Relaxed structures from a DFT study of self-trapped holes (a peroxide at charge +2) in amorphous In-Ga-Zn oxide (In:Ga:Zn = 2:1:1)

They can include metastable forms and reference structures, such as a clean host or a free molecule. Learned potentials proposed many of the starting structures, and made any amorphous part.

A periodic cell (Ga18In36O99Zn18, charge +1, net moment 1 μB), relaxed in r2SCAN:
171
Lattice="12.996 0 0 0 12.996 0 0 0 12.996" pbc="T T T"
O 10.423 2.228 0.173
Zn 4.398 11.541 0.22
O 10.911 12.448 0.25
O 3.374 2.73 0.306
In 10.272 6.344 0.418
O 6.708 2.833 0.486
In 7.255 8.639 0.49
O 8.291 12.804 0.611
O 5.393 0.117 0.747
O 0.951 10.506 0.973
In 12.035 3.504 1.101
In 4.692 6.628 1.124
O 1.993 0.537 1.34
Zn 8.532 3.605 1.284
O 8.932 7.708 1.256
Ga 2.489 9.009 1.268
Ga 9.835 0.596 1.356
O 0.673 4.922 1.529
In 12.455 9.107 1.48
Zn 2.536 4.175 1.622
O 6.585 10.307 1.607
O 1.122 7.778 1.68
O 3.551 10.552 1.718
O 10.337 4.641 1.785
Zn 5.753 3.937 1.909
Zn 6.871 12.168 1.866
In 3.928 1.226 1.986
O 11.481 7.192 2.012
O 6.375 7.479 2.324
O 10.874 10.04 2.333
O 8.9 1.972 2.412
O 4.196 5.059 2.407
O 3.659 8.011 2.409
In 1.922 11.807 2.472
O 7.387 4.516 2.724
In 5.142 9.437 2.788
O 12.045 2.463 2.931
O 10.55 0.122 3.006
In 9.862 8.319 2.974
O 5.341 2.4 3.058
O 2.599 2.801 3.055
In 0.181 6.399 3.174
Ga 7.211 6.224 3.362
Zn 11.505 11.511 3.44
O 3.484 12.812 3.526
Ga 10.118 4.942 3.589
O 6.856 12.912 3.627
In 7.265 1.979 3.72
O 0.462 11.176 3.703
Ga 10.481 1.826 3.794
In 0.853 2.134 3.848
O 9.002 6.408 3.929
Zn 3.779 6.278 4.029
Zn 4.067 3.134 4.343
O 11.738 5.333 4.33
O 9.555 3.418 4.426
O 1.854 5.964 4.378
O 12.947 8.114 4.424
O 5.827 10.043 4.658
O 9.692 8.834 4.923
O 6.281 6.436 4.959
Ga 6.638 11.732 5.034
O 1.143 0.6 5.21
Ga 3.053 0.238 5.258
O 3.658 7.793 5.314
O 4.139 4.713 5.435
O 11.446 11.289 5.449
O 0.578 3.328 5.521
O 10.635 1.363 5.63
O 8.331 11.532 5.647
O 7.056 2.678 5.704
In 1.616 7.826 5.718
In 11.616 9.093 5.712
O 3.841 1.816 5.759
Zn 8.947 6.995 5.847
In 0.532 11.631 5.799
In 5.585 8.299 5.875
In 2.068 4.623 6.045
O 2.689 11.633 6.149
Zn 9.991 12.526 6.066
Ga 11.842 5.449 6.162
O 5.491 12.52 6.277
Zn 12.289 2.208 6.424
In 6.093 4.884 6.395
Zn 8.867 9.922 6.422
In 9.157 3.135 6.463
O 10.77 6.9 6.582
O 7.643 8.349 6.632
O 0.595 9.541 6.578
O 0.493 6.1 6.709
In 5.615 1.593 6.898
O 8.195 5.05 6.945
O 11.157 3.96 7.006
In 4.225 11.334 7.489
O 4.869 9.284 7.618
O 10.558 9.551 7.571
O 5.4 3.695 8.049
O 5.83 6.686 7.982
O 9.626 12.287 7.958
O 2.355 4.637 8.12
O 2.053 7.809 8.129
O 12.98 11.763 8.164
O 12.575 1.888 8.296
Zn 10.578 7.76 8.295
O 9.553 2.445 8.387
Ga 7.253 7.826 8.35
O 4.098 1.288 8.49
O 7.006 1.336 8.521
In 1.042 9.895 8.557
Ga 3.689 8.413 8.712
Ga 11.241 3.193 8.835
Zn 8.608 5.206 8.833
In 0.909 6.108 8.767
O 2.695 12.663 8.845
In 3.379 3.122 9.011
In 11.014 11.155 8.957
O 8.873 7.154 9.075
In 0.813 0.513 9.175
O 5.332 11.743 9.235
In 8.908 0.648 9.33
Zn 5.449 5.332 9.261
O 12.461 4.65 9.412
O 2.95 10.047 9.361
O 12.096 7.301 9.546
O 7.455 9.167 9.541
Zn 5.54 0.58 9.619
Zn 7.018 2.882 9.712
O 9.973 4.585 10.038
O 7.106 4.781 10.167
O 4.046 7.507 10.346
Zn 3.642 11.666 10.316
O 1.883 2.289 10.383
O 0.047 9.984 10.392
O 4.139 4.538 10.524
Ga 11.271 5.816 10.531
O 10.326 9.663 10.461
In 6.695 10.749 10.509
O 10.487 12.617 10.518
O 11.384 2.569 10.697
Ga 8.814 8.383 10.755
O 1.405 5.751 10.858
Ga 11.802 8.618 10.947
O 7.665 12.525 10.896
O 5.618 1.913 10.996
O 8.428 2.104 11.008
In 0.368 3.663 11.021
Ga 3.207 6 11.158
O 0.476 12.9 11.232
Ga 9.757 3.264 11.518
O 10.33 7.228 11.465
O 4.936 10.509 11.58
O 7.607 7.323 11.747
Ga 4.175 8.846 11.696
In 11.691 0.832 11.885
Ga 7.39 5.542 11.862
In 1.209 10.861 11.932
O 8.178 9.901 12.001
O 2.903 12.208 12.007
In 9.391 11.58 12.06
In 4.991 3.447 12.231
O 12.01 5.195 12.239
In 7.02 1.037 12.417
In 2.006 1.182 12.356
O 2.492 9.058 12.363
O 12.618 8.232 12.524
O 8.905 4.682 12.573
O 0.262 2.427 12.725
O 5.816 5.289 12.822
O 2.944 6.066 12.96
In 0.785 6.485 12.954
O 5.243 8.237 12.99

A periodic cell (Ga18In36O99Zn18, charge +1, net moment 1 μB), relaxed in HSE06:
171
Lattice="12.996 0 0 0 12.996 0 0 0 12.996" pbc="T T T"
O 10.421 2.232 0.202
Zn 4.362 11.552 0.184
O 10.875 12.467 0.246
O 3.378 2.736 0.311
In 10.281 6.346 0.423
O 6.685 2.841 0.489
In 7.281 8.633 0.467
O 8.277 12.845 0.615
O 5.38 0.109 0.732
O 0.949 10.507 0.96
In 12.042 3.507 1.117
In 4.706 6.623 1.116
O 2.043 0.504 1.295
Zn 8.522 3.62 1.315
O 8.953 7.723 1.252
Ga 2.501 9.001 1.263
Ga 9.827 0.632 1.362
O 0.678 4.932 1.538
In 12.466 9.101 1.453
Zn 2.535 4.16 1.646
O 6.616 10.278 1.588
O 1.126 7.788 1.687
O 3.559 10.547 1.706
O 10.353 4.654 1.791
Zn 6.854 12.144 1.83
Zn 5.759 3.929 1.943
In 3.931 1.223 1.98
O 11.491 7.199 2.016
O 6.381 7.484 2.314
O 10.912 10.034 2.329
O 4.195 5.064 2.395
O 3.68 8.013 2.392
In 1.942 11.803 2.449
O 8.875 1.98 2.45
O 7.387 4.561 2.703
In 5.167 9.425 2.751
O 12.066 2.475 2.945
O 10.564 0.156 2.995
In 9.883 8.331 2.957
O 5.345 2.38 3.063
O 2.591 2.776 3.066
In 0.183 6.42 3.188
Ga 7.212 6.245 3.366
Zn 11.52 11.535 3.414
O 3.479 12.812 3.509
Ga 10.129 4.964 3.594
O 6.824 12.845 3.606
In 7.239 1.876 3.733
O 0.482 11.198 3.677
Ga 10.489 1.851 3.804
In 0.853 2.144 3.886
O 9.003 6.426 3.922
Zn 3.762 6.271 4.035
O 11.745 5.362 4.342
Zn 4.068 3.111 4.356
O 9.601 3.445 4.443
O 1.84 5.963 4.393
O 12.958 8.116 4.459
O 5.822 10.018 4.631
O 9.723 8.844 4.9
O 6.264 6.446 4.957
Ga 6.637 11.699 5.035
Ga 3.068 0.226 5.246
O 1.166 0.588 5.199
O 3.638 7.78 5.339
O 4.126 4.701 5.439
O 11.479 11.309 5.435
O 10.632 1.369 5.63
O 0.599 3.313 5.557
O 8.338 11.526 5.626
O 7.11 2.549 5.698
In 1.607 7.821 5.747
In 11.63 9.131 5.702
O 3.886 1.777 5.751
Zn 8.97 7.047 5.819
In 0.564 11.624 5.755
In 5.57 8.303 5.856
In 2.058 4.638 6.058
Zn 10 12.528 6.07
Ga 11.827 5.458 6.176
O 2.704 11.636 6.153
O 5.514 12.487 6.294
In 6.059 4.938 6.43
Zn 8.871 9.918 6.401
Zn 12.261 2.239 6.456
In 9.14 3.122 6.459
O 10.752 6.896 6.6
O 7.634 8.352 6.619
O 0.606 9.567 6.579
O 0.482 6.095 6.727
In 5.627 1.575 6.914
O 11.146 3.968 7.022
O 8.151 4.99 6.956
O 10.566 9.564 7.54
In 4.237 11.307 7.479
O 4.875 9.261 7.607
O 5.383 3.705 8.031
O 5.847 6.673 7.992
O 9.604 12.289 7.963
O 2.345 4.63 8.123
O 2.028 7.806 8.14
O 12.944 11.755 8.224
O 12.557 1.889 8.323
Ga 7.251 7.837 8.339
Zn 10.584 7.784 8.301
O 9.552 2.433 8.384
O 4.081 1.304 8.496
O 7 1.341 8.542
In 1.016 9.909 8.558
Ga 3.663 8.424 8.697
Zn 8.612 5.213 8.828
In 0.901 6.092 8.778
O 2.668 12.712 8.832
Ga 11.221 3.195 8.856
In 3.371 3.126 9.016
In 10.978 11.154 8.952
O 8.868 7.163 9.063
In 0.777 0.513 9.193
O 5.321 11.753 9.229
In 8.897 0.652 9.33
Zn 5.463 5.311 9.272
O 2.949 10.091 9.257
O 12.46 4.634 9.434
O 12.099 7.276 9.547
O 7.448 9.167 9.543
Zn 5.522 0.597 9.621
Zn 7.025 2.876 9.743
O 9.976 4.577 10.041
O 7.118 4.777 10.176
O 4.017 7.531 10.334
Zn 3.632 11.659 10.284
O 1.876 2.303 10.405
O 10.364 9.603 10.39
O 0.108 9.936 10.424
O 4.13 4.545 10.525
Ga 11.274 5.803 10.545
In 6.689 10.752 10.492
O 10.452 12.602 10.527
O 11.368 2.564 10.723
Ga 8.831 8.381 10.739
O 1.402 5.739 10.864
Ga 11.831 8.592 10.94
O 7.631 12.528 10.907
O 5.611 1.929 11.012
O 8.432 2.094 11.027
In 0.357 3.656 11.036
Ga 3.198 6.011 11.147
O 0.452 12.913 11.245
Ga 9.749 3.265 11.536
O 10.339 7.211 11.472
O 4.938 10.499 11.559
O 7.637 7.322 11.746
Ga 4.19 8.836 11.705
In 11.669 0.829 11.89
Ga 7.397 5.543 11.865
In 1.215 10.869 11.939
O 8.213 9.909 11.978
O 2.885 12.211 11.958
In 9.34 11.629 12.08
In 4.981 3.46 12.239
In 1.994 1.193 12.346
O 12.016 5.186 12.25
In 6.997 1.056 12.425
O 2.516 9.082 12.369
O 12.619 8.195 12.529
O 8.905 4.68 12.583
O 0.254 2.432 12.738
O 5.811 5.296 12.799
O 2.949 6.115 12.943
In 0.794 6.472 12.969
O 5.273 8.219 12.975

A periodic cell (Ga18In36O99Zn18, charge +1, net moment 1 μB), relaxed in HSE06:
171
Lattice="12.996 0 0 0 12.996 0 0 0 12.996" pbc="T T T"
O 2.888 5.927 0.013
O 10.432 2.257 0.164
O 10.899 12.487 0.238
O 3.38 2.702 0.267
Zn 4.398 11.506 0.284
In 10.237 6.38 0.417
In 7.213 8.639 0.441
O 6.704 2.826 0.478
O 8.299 12.829 0.612
O 5.386 0.11 0.75
In 4.685 6.643 1.04
O 0.908 10.528 1.009
In 12.021 3.555 1.058
O 2.117 0.395 1.187
O 8.927 7.784 1.248
Zn 8.524 3.64 1.289
Ga 2.483 9.001 1.31
Ga 9.841 0.632 1.358
In 12.428 9.101 1.433
Zn 2.538 4.223 1.54
O 6.502 10.312 1.524
O 0.631 4.949 1.565
O 1.097 7.793 1.71
O 10.315 4.681 1.777
O 3.516 10.553 1.8
Zn 6.871 12.159 1.838
Zn 5.748 3.962 1.886
In 3.914 1.232 1.95
O 11.467 7.22 2.026
O 6.359 7.482 2.284
O 8.888 1.995 2.428
O 4.206 5.092 2.363
O 3.681 7.988 2.373
O 10.913 10.048 2.366
In 1.898 11.816 2.494
O 7.363 4.54 2.725
In 5.146 9.413 2.774
O 12.019 2.517 2.899
O 10.568 0.159 2.996
O 5.314 2.407 3.016
O 2.539 2.813 2.969
In 9.866 8.347 2.978
In 0.179 6.467 3.226
Ga 7.201 6.252 3.354
Zn 11.522 11.54 3.465
Ga 10.133 4.978 3.585
O 6.858 12.911 3.598
O 3.33 12.952 3.559
In 7.224 1.968 3.681
Ga 10.48 1.855 3.797
O 0.479 11.296 3.792
In 0.799 2.307 3.858
O 8.994 6.432 3.904
Zn 3.739 6.33 3.961
Zn 4.012 3.179 4.253
O 11.74 5.386 4.343
O 9.577 3.455 4.434
O 1.847 6.02 4.411
O 0.006 8.159 4.534
O 5.862 10.059 4.605
O 9.753 8.8 4.943
O 6.336 6.456 4.995
Ga 6.677 11.741 5.008
Ga 2.886 0.43 5.269
O 0.963 0.761 5.288
O 3.684 7.842 5.251
O 4.142 4.751 5.354
O 0.58 3.446 5.546
O 11.449 11.286 5.481
O 10.643 1.379 5.626
O 8.368 11.509 5.591
O 3.807 1.925 5.735
O 7.013 2.698 5.652
Zn 8.957 7.001 5.838
In 1.674 7.874 5.817
In 11.668 9.13 5.763
In 5.575 8.36 5.865
In 0.503 11.682 5.889
In 2.108 4.691 6.064
Zn 9.988 12.546 6.077
In 6.138 4.738 6.214
Ga 11.885 5.424 6.183
O 2.631 11.892 6.255
O 5.584 12.564 6.267
Zn 12.432 2.102 6.43
Zn 8.888 9.905 6.395
In 9.235 3.152 6.465
O 10.74 6.814 6.63
O 7.608 8.355 6.649
O 0.719 9.609 6.703
O 0.507 6.133 6.756
In 5.584 1.624 6.889
O 11.211 3.92 7.006
O 8.163 5.011 6.952
In 4.265 11.459 7.425
O 4.707 9.424 7.489
O 10.563 9.524 7.562
O 5.378 3.809 7.958
O 9.584 12.267 7.963
O 2.364 4.615 8.129
O 2.208 7.765 8.113
O 5.599 7.039 8.23
O 12.904 11.781 8.153
O 12.665 1.839 8.322
Zn 10.591 7.733 8.302
O 4.075 1.238 8.391
O 9.601 2.419 8.372
Ga 7.249 7.921 8.391
O 7 1.376 8.514
Ga 3.956 8.157 8.674
In 1.354 9.977 8.655
Ga 11.302 3.144 8.804
Zn 8.61 5.225 8.829
In 0.954 6.12 8.793
In 3.391 3.057 8.93
In 11.002 11.145 8.922
O 2.425 11.876 9.013
O 8.836 7.178 9.072
In 0.837 0.381 9.221
Zn 5.399 5.359 9.221
In 8.9 0.655 9.316
O 5.295 11.738 9.26
O 12.469 4.631 9.409
O 7.548 9.277 9.534
Zn 5.49 0.608 9.57
O 12.122 7.264 9.558
Zn 7.028 2.887 9.741
O 3.253 9.544 9.835
O 9.966 4.603 10.048
O 7.068 4.805 10.127
O 1.882 2.161 10.317
O 4.072 7.207 10.423
O 10.414 9.655 10.436
O 0.198 9.937 10.389
Zn 3.721 11.399 10.363
O 4.116 4.371 10.507
In 6.717 10.775 10.544
O 10.484 12.618 10.505
Ga 11.285 5.798 10.551
O 11.387 2.567 10.685
Ga 8.869 8.408 10.767
O 1.383 5.647 10.884
Ga 11.889 8.618 10.903
O 7.681 12.535 10.902
O 5.647 1.868 11.003
O 8.441 2.113 11.004
In 0.391 3.605 10.958
Ga 3.188 5.806 11.206
O 0.463 12.878 11.285
Ga 9.757 3.29 11.501
O 10.34 7.236 11.461
Ga 4.039 8.785 11.536
O 4.965 10.506 11.632
O 7.623 7.344 11.727
Ga 7.37 5.562 11.822
In 11.681 0.845 11.87
O 2.929 12.156 11.923
O 8.229 9.918 12.005
In 1.211 10.851 11.984
In 9.397 11.619 12.058
In 5.008 3.399 12.214
In 2.015 1.182 12.299
O 11.973 5.199 12.272
In 7.032 1.038 12.416
O 2.476 9.059 12.45
O 12.628 8.207 12.514
O 8.873 4.702 12.56
O 0.289 2.455 12.7
O 5.796 5.273 12.775
O 5.19 8.248 12.873
In 0.756 6.457 12.987
